Relaxed structures from a DFT study of the reaction NH3 → NH2* + H* (dissociative adsorption) on bare amorphous InGaZnO4

They can include metastable forms, forms that only their symmetry keeps from distorting, and reference structures, such as a clean host or a free molecule. Many lattices were held, and may come from another functional. Learned potentials proposed many of the starting structures, and made any amorphous part.

A slab (12 Ga, 9 H, 12 In, 1 N, 51 O and 12 Zn atoms), relaxed in r2SCAN+rVV10 with the first 49 atoms held:
97
Lattice="10.829 0 0 0.3179 10.7511 0 0 0 25" pbc="T T F"
H 6.159 1.301 6.038
H 9.985 6.903 6
O 6.706 1.677 6.732
H 1.831 8.44 6.737
O 10.09 6.826 6.95
O 8.868 9.608 7.05
H 6.772 5.285 7.134
O 2.513 8.651 7.381
H 3.297 10.146 7.561
Zn 3.717 7.121 7.902
Zn 6.086 3.032 8.03
O 6.423 4.947 7.963
O 2.601 5.678 8.016
In 7.698 0.346 8.124
Zn 0.766 6.134 8.088
Ga 9.493 8.29 8.071
O 3.888 10.652 8.162
O 5.386 7.717 8.442
O 4.489 2.702 9.114
O 0.259 7.92 9.051
O 1.716 3.176 9.243
Zn 1.709 9.127 9.236
Ga 4.83 9.322 9.173
O 7.258 2.042 9.269
In 2.622 1.39 9.402
H 9.552 5.044 9.396
O 10.501 5.272 9.447
O 6.345 10.305 9.376
O 8.415 7.617 9.45
In 3.377 4.463 9.578
In 6.727 6.307 9.645
O 9.246 10.389 9.787
O 0.994 0.127 9.881
O 3.435 8.629 10.243
In 5.629 1.426 10.6
O 8.09 4.944 10.619
O 4.987 5.459 10.582
Ga 10.218 0.599 10.681
O 9.913 2.411 10.734
Zn 8.079 2.971 10.749
In 10.23 7.105 10.838
In 7.68 9.351 10.783
In 0.573 3.853 10.89
O 3.678 0.929 11.12
O 2.184 5.177 11.183
Zn 4.381 7.154 11.381
O 6.287 7.765 11.385
O 6.467 2.804 11.964
Zn 2.419 8.977 11.968
O 6.557 0.065 12.004
O 0.607 8.42 11.993
O 10.437 5.524 12.2
O 8.826 8.296 12.196
Zn 5.681 4.549 12.297
O 1.51 2.471 12.447
Ga 8.699 4.985 12.43
O 9.989 0.296 12.532
Ga 2.945 1.269 12.812
O 3.239 7.314 12.924
Ga 7.128 7.496 13.111
Ga 10.209 9.265 13.102
In 2.366 5.388 13.235
O 7.145 5.642 13.17
O 9.037 3.411 13.331
O 2.896 10.249 13.3
O 4.258 4.563 13.62
In 6.456 1.188 13.677
In 10.664 2.006 13.667
O 4.384 1.674 13.913
O 5.817 8.375 14.26
Zn 3.92 8.503 14.339
O 8.377 7.775 14.555
Ga 4.718 3.279 14.87
O 1.233 4.732 14.854
O 10.712 9.586 14.878
O 6.564 2.905 14.958
Zn 1.891 10.393 15.011
O 1.401 1.49 15.053
Ga 8.31 3.389 15.071
O 7.555 10.653 15.188
O 9.423 1.953 15.428
Ga 7.106 8.917 15.483
O 2.554 8.723 15.682
Zn 9.095 0.119 15.824
Zn 0.854 8.028 15.767
O 8.876 4.954 15.911
Ga 8.642 6.82 16.116
In 1.983 3.079 16.249
Ga 10.781 5.037 16.225
O 3.938 3.322 16.474
O 10.491 6.86 16.536
O 7.563 8.001 17.031
O 0.537 3.85 17.422
H 8.701 9.331 17.719
N 9.321 10.166 17.737
H 10.201 9.893 18.165
H 8.581 0.108 18.35

A slab (12 Ga, 9 H, 12 In, 1 N, 51 O and 12 Zn atoms), relaxed in r2SCAN+rVV10 with the first 49 atoms held:
97
Lattice="10.829 0 0 0.3179 10.7511 0 0 0 25" pbc="T T F"
H 6.159 1.301 6.038
H 9.985 6.903 6
O 6.706 1.677 6.732
H 1.831 8.44 6.737
O 10.09 6.826 6.95
O 8.868 9.608 7.05
H 6.772 5.285 7.134
O 2.513 8.651 7.381
H 3.297 10.146 7.561
Zn 3.717 7.121 7.902
Zn 6.086 3.032 8.03
O 6.423 4.947 7.963
O 2.601 5.678 8.016
In 7.698 0.346 8.124
Zn 0.766 6.134 8.088
Ga 9.493 8.29 8.071
O 3.888 10.652 8.162
O 5.386 7.717 8.442
O 4.489 2.702 9.114
O 0.259 7.92 9.051
O 1.716 3.176 9.243
Zn 1.709 9.127 9.236
Ga 4.83 9.322 9.173
O 7.258 2.042 9.269
In 2.622 1.39 9.402
H 9.552 5.044 9.396
O 10.501 5.272 9.447
O 6.345 10.305 9.376
O 8.415 7.617 9.45
In 3.377 4.463 9.578
In 6.727 6.307 9.645
O 9.246 10.389 9.787
O 0.994 0.127 9.881
O 3.435 8.629 10.243
In 5.629 1.426 10.6
O 8.09 4.944 10.619
O 4.987 5.459 10.582
Ga 10.218 0.599 10.681
O 9.913 2.411 10.734
Zn 8.079 2.971 10.749
In 10.23 7.105 10.838
In 7.68 9.351 10.783
In 0.573 3.853 10.89
O 3.678 0.929 11.12
O 2.184 5.177 11.183
Zn 4.381 7.154 11.381
O 6.287 7.765 11.385
O 6.467 2.804 11.964
Zn 2.419 8.977 11.968
O 6.464 0.042 11.918
O 0.569 8.453 11.998
O 10.426 5.517 12.202
Zn 5.715 4.581 12.291
O 8.777 8.296 12.321
O 1.554 2.483 12.431
Ga 8.703 4.956 12.448
O 10.073 0.316 12.529
Ga 2.974 1.259 12.83
O 3.266 7.303 12.943
Ga 10.177 9.323 13.141
In 2.437 5.345 13.234
O 7.175 5.67 13.194
Ga 7.134 7.529 13.165
O 9.037 3.345 13.326
O 2.943 10.224 13.3
In 6.54 1.262 13.526
In 10.739 2.006 13.675
O 4.335 4.55 13.652
O 4.453 1.658 13.89
Zn 3.963 8.545 14.322
O 5.875 8.533 14.276
O 8.054 10.571 14.38
O 1.314 4.606 14.816
O 8.253 7.719 14.841
Ga 4.794 3.236 14.878
O 10.773 9.553 14.915
O 1.536 1.462 14.987
O 6.635 2.815 15.014
Zn 1.925 10.355 15.015
Ga 8.391 3.268 15.099
Ga 7.242 9.216 15.335
O 9.567 1.899 15.496
O 2.618 8.707 15.702
Zn 9.113 0.071 15.786
Zn 0.924 7.995 15.789
O 9.019 4.803 15.888
Ga 10.91 4.951 16.205
Ga 8.706 6.614 16.198
In 2.089 2.994 16.263
O 4.043 3.244 16.495
O 10.582 6.765 16.469
N 7.985 9.907 16.981
O 0.685 3.815 17.443
H 7.422 10.626 17.43
O 7.696 7.09 17.617
H 8.122 9.162 17.666
H 7.64 6.42 18.305

A slab (12 Ga, 9 H, 12 In, 1 N, 51 O and 12 Zn atoms), relaxed in r2SCAN+rVV10 with the first 49 atoms held:
97
Lattice="10.829 0 0 0.3179 10.7511 0 0 0 25" pbc="T T F"
H 6.159 1.301 6.038
H 9.985 6.903 6
O 6.706 1.677 6.732
H 1.831 8.44 6.737
O 10.09 6.826 6.95
O 8.868 9.608 7.05
H 6.772 5.285 7.134
O 2.513 8.651 7.381
H 3.297 10.146 7.561
Zn 3.717 7.121 7.902
Zn 6.086 3.032 8.03
O 6.423 4.947 7.963
O 2.601 5.678 8.016
In 7.698 0.346 8.124
Zn 0.766 6.134 8.088
Ga 9.493 8.29 8.071
O 3.888 10.652 8.162
O 5.386 7.717 8.442
O 4.489 2.702 9.114
O 0.259 7.92 9.051
O 1.716 3.176 9.243
Zn 1.709 9.127 9.236
Ga 4.83 9.322 9.173
O 7.258 2.042 9.269
In 2.622 1.39 9.402
H 9.552 5.044 9.396
O 10.501 5.272 9.447
O 6.345 10.305 9.376
O 8.415 7.617 9.45
In 3.377 4.463 9.578
In 6.727 6.307 9.645
O 9.246 10.389 9.787
O 0.994 0.127 9.881
O 3.435 8.629 10.243
In 5.629 1.426 10.6
O 8.09 4.944 10.619
O 4.987 5.459 10.582
Ga 10.218 0.599 10.681
O 9.913 2.411 10.734
Zn 8.079 2.971 10.749
In 10.23 7.105 10.838
In 7.68 9.351 10.783
In 0.573 3.853 10.89
O 3.678 0.929 11.12
O 2.184 5.177 11.183
Zn 4.381 7.154 11.381
O 6.287 7.765 11.385
O 6.467 2.804 11.964
Zn 2.419 8.977 11.968
O 6.557 0.064 12.005
O 0.606 8.421 11.992
O 10.436 5.524 12.2
O 8.823 8.293 12.197
Zn 5.678 4.548 12.298
Ga 8.696 4.989 12.43
O 9.984 0.295 12.53
O 1.501 2.474 12.452
Ga 2.933 1.268 12.808
O 3.234 7.311 12.921
Ga 7.12 7.499 13.114
Ga 10.206 9.264 13.1
In 2.354 5.387 13.235
O 7.142 5.645 13.17
O 9.03 3.414 13.331
O 2.88 10.253 13.301
O 4.25 4.566 13.617
In 6.437 1.187 13.678
In 10.651 2.004 13.67
O 4.369 1.676 13.913
O 5.8 8.371 14.261
Zn 3.903 8.484 14.352
O 8.361 7.785 14.562
Ga 4.7 3.282 14.87
O 1.217 4.743 14.857
O 10.703 9.589 14.877
O 6.546 2.906 14.956
Zn 1.88 10.394 15.013
O 1.384 1.492 15.062
Ga 8.292 3.39 15.067
O 7.533 10.655 15.194
O 9.404 1.952 15.426
Ga 7.082 8.919 15.488
O 2.537 8.719 15.685
Zn 9.078 0.117 15.819
Zn 0.835 8.029 15.769
O 8.854 4.957 15.908
Ga 8.616 6.823 16.12
Ga 10.757 5.045 16.225
In 1.96 3.087 16.252
O 3.916 3.33 16.471
O 10.467 6.867 16.54
O 7.537 8.002 17.036
O 0.513 3.858 17.423
H 8.697 9.324 17.715
N 9.314 10.161 17.731
H 10.195 9.895 18.16
H 8.571 0.101 18.343

A slab (12 Ga, 9 H, 12 In, 1 N, 51 O and 12 Zn atoms), relaxed in r2SCAN+rVV10 with the first 49 atoms held:
97
Lattice="10.829 0 0 0.3179 10.7511 0 0 0 25" pbc="T T F"
H 6.159 1.301 6.038
H 9.985 6.903 6
O 6.706 1.677 6.732
H 1.831 8.44 6.737
O 10.09 6.826 6.95
O 8.868 9.608 7.05
H 6.772 5.285 7.134
O 2.513 8.651 7.381
H 3.297 10.146 7.561
Zn 3.717 7.121 7.902
Zn 6.086 3.032 8.03
O 6.423 4.947 7.963
O 2.601 5.678 8.016
In 7.698 0.346 8.124
Zn 0.766 6.134 8.088
Ga 9.493 8.29 8.071
O 3.888 10.652 8.162
O 5.386 7.717 8.442
O 4.489 2.702 9.114
O 0.259 7.92 9.051
O 1.716 3.176 9.243
Zn 1.709 9.127 9.236
Ga 4.83 9.322 9.173
O 7.258 2.042 9.269
In 2.622 1.39 9.402
H 9.552 5.044 9.396
O 10.501 5.272 9.447
O 6.345 10.305 9.376
O 8.415 7.617 9.45
In 3.377 4.463 9.578
In 6.727 6.307 9.645
O 9.246 10.389 9.787
O 0.994 0.127 9.881
O 3.435 8.629 10.243
In 5.629 1.426 10.6
O 8.09 4.944 10.619
O 4.987 5.459 10.582
Ga 10.218 0.599 10.681
O 9.913 2.411 10.734
Zn 8.079 2.971 10.749
In 10.23 7.105 10.838
In 7.68 9.351 10.783
In 0.573 3.853 10.89
O 3.678 0.929 11.12
O 2.184 5.177 11.183
Zn 4.381 7.154 11.381
O 6.287 7.765 11.385
O 6.467 2.804 11.964
Zn 2.419 8.977 11.968
O 6.557 0.064 12.007
O 0.607 8.418 11.994
O 10.439 5.524 12.2
O 8.825 8.292 12.192
Zn 5.683 4.551 12.297
Ga 8.698 4.99 12.43
O 9.984 0.292 12.531
O 1.506 2.476 12.455
Ga 2.938 1.269 12.808
O 3.235 7.313 12.921
Ga 7.127 7.505 13.115
Ga 10.206 9.259 13.1
In 2.358 5.39 13.234
O 7.146 5.649 13.172
O 9.034 3.413 13.327
O 2.881 10.255 13.298
O 4.254 4.568 13.615
In 6.439 1.182 13.683
In 10.654 2.002 13.665
O 4.372 1.677 13.914
O 5.806 8.377 14.255
Zn 3.911 8.481 14.352
O 8.373 7.794 14.56
Ga 4.708 3.285 14.866
O 1.226 4.76 14.865
O 10.704 9.586 14.876
O 6.553 2.905 14.955
Zn 1.885 10.394 15.008
O 1.382 1.491 15.064
Ga 8.3 3.39 15.064
O 7.523 10.651 15.211
O 9.405 1.948 15.421
Ga 7.08 8.908 15.503
O 2.538 8.717 15.678
Zn 9.073 0.109 15.789
Zn 0.838 8.023 15.766
O 8.867 4.956 15.899
Ga 8.607 6.818 16.119
In 1.969 3.093 16.24
Ga 10.765 5.053 16.235
O 3.924 3.33 16.468
O 10.462 6.876 16.554
O 7.5 7.961 17.03
O 0.522 3.855 17.421
N 9.399 10.239 17.747
H 9.684 9.268 17.856
H 8.441 10.262 18.089
H 9.647 0.068 18.36

A slab (12 Ga, 9 H, 12 In, 1 N, 51 O and 12 Zn atoms), relaxed in r2SCAN+rVV10 with the first 49 atoms held:
97
Lattice="10.829 0 0 0.3179 10.7511 0 0 0 25" pbc="T T F"
H 6.159 1.301 6.038
H 9.985 6.903 6
O 6.706 1.677 6.732
H 1.832 8.44 6.737
O 10.09 6.826 6.95
O 8.868 9.608 7.05
H 6.772 5.285 7.134
O 2.513 8.651 7.381
H 3.297 10.146 7.561
Zn 3.717 7.121 7.902
Zn 6.086 3.032 8.03
O 6.423 4.947 7.963
O 2.601 5.678 8.016
In 7.698 0.346 8.124
Zn 0.766 6.134 8.088
Ga 9.493 8.29 8.071
O 3.888 10.652 8.162
O 5.386 7.717 8.442
O 4.489 2.702 9.114
O 0.259 7.92 9.051
O 1.716 3.176 9.243
Zn 1.709 9.127 9.236
Ga 4.83 9.322 9.173
O 7.258 2.042 9.269
In 2.622 1.39 9.402
H 9.552 5.044 9.396
O 10.501 5.272 9.447
O 8.415 7.617 9.45
O 6.345 10.305 9.376
In 3.377 4.463 9.578
In 6.727 6.307 9.645
O 9.246 10.39 9.787
O 0.994 0.127 9.881
O 3.435 8.628 10.243
In 5.629 1.426 10.6
O 8.09 4.944 10.619
O 4.987 5.459 10.582
Ga 10.218 0.599 10.681
O 9.913 2.411 10.734
Zn 8.079 2.971 10.749
In 10.23 7.105 10.838
In 7.68 9.351 10.783
In 0.573 3.853 10.89
O 3.678 0.929 11.12
O 2.184 5.177 11.183
Zn 4.381 7.154 11.381
O 6.286 7.765 11.385
O 6.467 2.804 11.964
Zn 2.419 8.978 11.968
O 6.556 0.064 12.005
O 0.607 8.42 11.993
O 10.437 5.525 12.2
O 8.825 8.294 12.196
Zn 5.679 4.548 12.297
O 1.504 2.471 12.448
Ga 8.697 4.989 12.429
O 9.985 0.295 12.531
Ga 2.938 1.269 12.809
O 3.238 7.314 12.923
Ga 7.124 7.499 13.113
Ga 10.207 9.264 13.101
In 2.359 5.391 13.234
O 7.143 5.645 13.17
O 9.032 3.414 13.33
O 2.889 10.251 13.3
O 4.252 4.565 13.617
In 6.443 1.186 13.679
In 10.654 2.006 13.666
O 4.374 1.675 13.913
O 5.809 8.374 14.262
Zn 3.913 8.497 14.345
O 8.367 7.781 14.56
Ga 4.706 3.282 14.868
O 1.222 4.738 14.852
O 10.706 9.587 14.877
O 6.552 2.906 14.956
Zn 1.886 10.395 15.011
O 1.39 1.491 15.053
Ga 8.299 3.39 15.067
O 7.542 10.655 15.194
O 9.41 1.953 15.424
Ga 7.093 8.919 15.488
O 2.546 8.723 15.683
Zn 9.086 0.118 15.818
Zn 0.845 8.031 15.769
O 8.862 4.957 15.908
Ga 8.628 6.823 16.12
In 1.969 3.084 16.245
Ga 10.766 5.041 16.222
O 3.923 3.326 16.47
O 10.479 6.864 16.536
O 7.551 8.004 17.036
O 0.522 3.853 17.418
H 8.701 9.333 17.721
N 9.313 10.174 17.735
H 10.192 9.917 18.173
H 8.559 0.116 18.337

A slab (12 Ga, 9 H, 12 In, 1 N, 51 O and 12 Zn atoms), relaxed in r2SCAN+rVV10 with the first 49 atoms held:
97
Lattice="10.829 0 0 0.3179 10.7511 0 0 0 25" pbc="T T F"
H 6.159 1.301 6.038
H 9.985 6.903 6
O 6.706 1.677 6.732
H 1.831 8.44 6.737
O 10.09 6.826 6.95
O 8.868 9.608 7.05
H 6.772 5.285 7.134
O 2.513 8.651 7.381
H 3.297 10.146 7.561
Zn 3.717 7.121 7.902
Zn 6.086 3.032 8.03
O 6.423 4.947 7.963
O 2.601 5.678 8.016
In 7.698 0.346 8.124
Zn 0.766 6.134 8.088
Ga 9.493 8.29 8.071
O 3.888 10.652 8.162
O 5.386 7.717 8.442
O 4.489 2.702 9.114
O 0.259 7.92 9.051
O 1.716 3.176 9.243
Zn 1.709 9.127 9.236
Ga 4.83 9.322 9.173
O 7.258 2.042 9.269
In 2.622 1.39 9.402
H 9.552 5.044 9.396
O 10.501 5.272 9.447
O 6.345 10.305 9.376
O 8.415 7.617 9.45
In 3.377 4.463 9.578
In 6.727 6.307 9.645
O 9.246 10.389 9.787
O 0.994 0.127 9.881
O 3.435 8.629 10.243
In 5.629 1.426 10.6
O 8.09 4.944 10.619
O 4.987 5.459 10.582
Ga 10.218 0.599 10.681
O 9.913 2.411 10.734
Zn 8.079 2.971 10.749
In 10.23 7.105 10.838
In 7.68 9.351 10.783
In 0.573 3.853 10.89
O 3.678 0.929 11.12
O 2.184 5.177 11.183
Zn 4.381 7.154 11.381
O 6.287 7.765 11.385
O 6.467 2.804 11.964
Zn 2.419 8.977 11.968
O 0.598 8.444 11.947
O 6.538 0.06 12.014
O 10.424 5.492 12.202
O 8.82 8.262 12.173
Zn 5.675 4.553 12.292
O 1.492 2.466 12.443
Ga 8.688 4.971 12.439
O 9.897 0.3 12.501
Ga 2.927 1.268 12.787
O 3.262 7.355 12.944
Ga 7.09 7.515 13.146
Ga 10.181 9.238 13.086
In 2.363 5.463 13.225
O 7.143 5.641 13.183
O 2.839 10.282 13.279
O 9.004 3.366 13.398
In 10.606 1.968 13.593
O 4.245 4.59 13.606
In 6.419 1.183 13.688
O 4.344 1.69 13.919
O 5.764 8.436 14.289
Zn 3.841 8.458 14.501
O 8.336 7.861 14.553
O 1.241 4.768 14.813
O 10.669 9.672 14.781
Ga 4.663 3.306 14.859
Zn 1.797 10.35 14.936
O 6.503 2.92 14.965
O 1.175 1.465 15.071
Ga 8.193 3.519 15.092
O 7.614 10.727 15.218
Ga 7.072 8.993 15.507
O 9.313 2.088 15.721
O 8.817 5.08 15.809
O 2.463 8.773 15.784
Zn 9.113 0.046 15.981
In 1.907 3.081 16.127
Ga 10.738 5.147 16.088
Ga 8.641 6.949 16.154
H 9.981 2.529 16.345
O 3.835 3.349 16.446
Zn 0.632 8.559 16.411
O 10.474 6.896 16.563
O 7.506 8.07 17.038
O 0.19 3.634 17.068
N 10.345 9.884 17.48
H 9.67 9.383 18.056
H 10.839 10.506 18.114

A slab (12 Ga, 9 H, 12 In, 1 N, 51 O and 12 Zn atoms), relaxed in r2SCAN+rVV10 with the first 49 atoms held:
97
Lattice="10.829 0 0 0.3179 10.7511 0 0 0 25" pbc="T T F"
H 6.159 1.301 6.038
H 9.985 6.903 6
O 6.706 1.677 6.732
H 1.832 8.44 6.737
O 10.09 6.826 6.95
O 8.868 9.608 7.05
H 6.772 5.285 7.134
O 2.513 8.651 7.381
H 3.297 10.146 7.561
Zn 3.717 7.121 7.902
Zn 6.086 3.032 8.03
O 6.423 4.947 7.963
O 2.601 5.678 8.016
In 7.698 0.346 8.124
Zn 0.766 6.134 8.088
Ga 9.493 8.29 8.071
O 3.888 10.652 8.162
O 5.386 7.717 8.442
O 4.489 2.702 9.114
O 0.259 7.92 9.051
O 1.716 3.176 9.243
Zn 1.709 9.127 9.236
Ga 4.83 9.322 9.173
O 7.258 2.042 9.269
In 2.622 1.39 9.402
H 9.552 5.044 9.396
O 10.501 5.272 9.447
O 8.415 7.617 9.45
O 6.345 10.305 9.376
In 3.377 4.463 9.578
In 6.727 6.307 9.645
O 9.246 10.39 9.787
O 0.994 0.127 9.881
O 3.435 8.628 10.243
In 5.629 1.426 10.6
O 8.09 4.944 10.619
O 4.987 5.459 10.582
Ga 10.218 0.599 10.681
O 9.913 2.411 10.734
Zn 8.079 2.971 10.749
In 10.23 7.105 10.838
In 7.68 9.351 10.783
In 0.573 3.853 10.89
O 3.678 0.929 11.12
O 2.184 5.177 11.183
Zn 4.381 7.154 11.381
O 6.286 7.765 11.385
O 6.467 2.804 11.964
Zn 2.419 8.978 11.968
O 0.613 8.446 11.941
O 6.559 0.06 12.016
O 10.439 5.526 12.197
O 8.828 8.284 12.187
Zn 5.699 4.557 12.297
O 1.508 2.424 12.403
Ga 8.697 4.999 12.43
O 9.979 0.294 12.517
Ga 2.962 1.277 12.829
O 3.254 7.342 12.954
Ga 7.146 7.528 13.134
Ga 10.208 9.251 13.075
In 2.371 5.409 13.237
O 7.15 5.671 13.174
O 9.017 3.405 13.303
O 2.956 10.206 13.342
In 10.652 2.018 13.639
O 4.258 4.552 13.604
In 6.503 1.187 13.691
O 4.415 1.654 13.913
Zn 3.975 8.629 14.241
O 5.855 8.449 14.281
O 8.408 7.817 14.573
O 1.22 4.71 14.806
O 10.772 9.628 14.782
Ga 4.728 3.273 14.861
Zn 1.756 10.402 14.892
O 1.458 1.513 14.976
O 6.576 2.913 14.953
Ga 8.323 3.407 15.062
O 7.618 10.69 15.253
O 9.446 1.981 15.412
Ga 7.158 8.95 15.534
O 2.522 8.793 15.844
O 8.9 4.968 15.862
Zn 9.107 0.202 15.986
Ga 8.612 6.81 16.141
In 1.974 3.1 16.213
Ga 10.812 5.109 16.196
Zn 0.354 8.588 16.415
O 3.932 3.318 16.454
O 10.45 6.876 16.585
H 3.01 8.923 16.666
O 7.478 7.938 17.032
O 0.552 3.897 17.386
N 10.259 9.985 17.492
H 9.574 9.527 18.091
H 10.787 10.609 18.094
